Relaxed point defects in LaNi2In2 (C2/m)

Each is one defect in a periodic cell, named by the atoms that it adds and removes. Nearby atoms may have rearranged, and its site needn't be the most stable one. Unless it was free, the lattice is the bulk crystal's, which may come from another functional.

One interstitial H atom (HIn4La2Ni4), relaxed in r2SCAN with the lattice free:
11
Lattice="-4.9699 -2.1573 -0.0045 1.2287 4.3275 -4.8444 6.211 -2.173 -4.8387" pbc="T T T"
In 5.413 -0.052 -7.758
In 3.371 2.173 -6.954
Ni 3.963 -0.017 -5.545
Ni -0.951 2.169 -5.547
La 1.285 -0.019 -4.995
H 1.837 2.16 -4.379
Ni 3.628 -2.182 -4.287
Ni -1.565 0.002 -4.315
In -0.749 -2.122 -2.944
In -2.902 -0.013 -2.043
La 0.07 0.027 -0.119
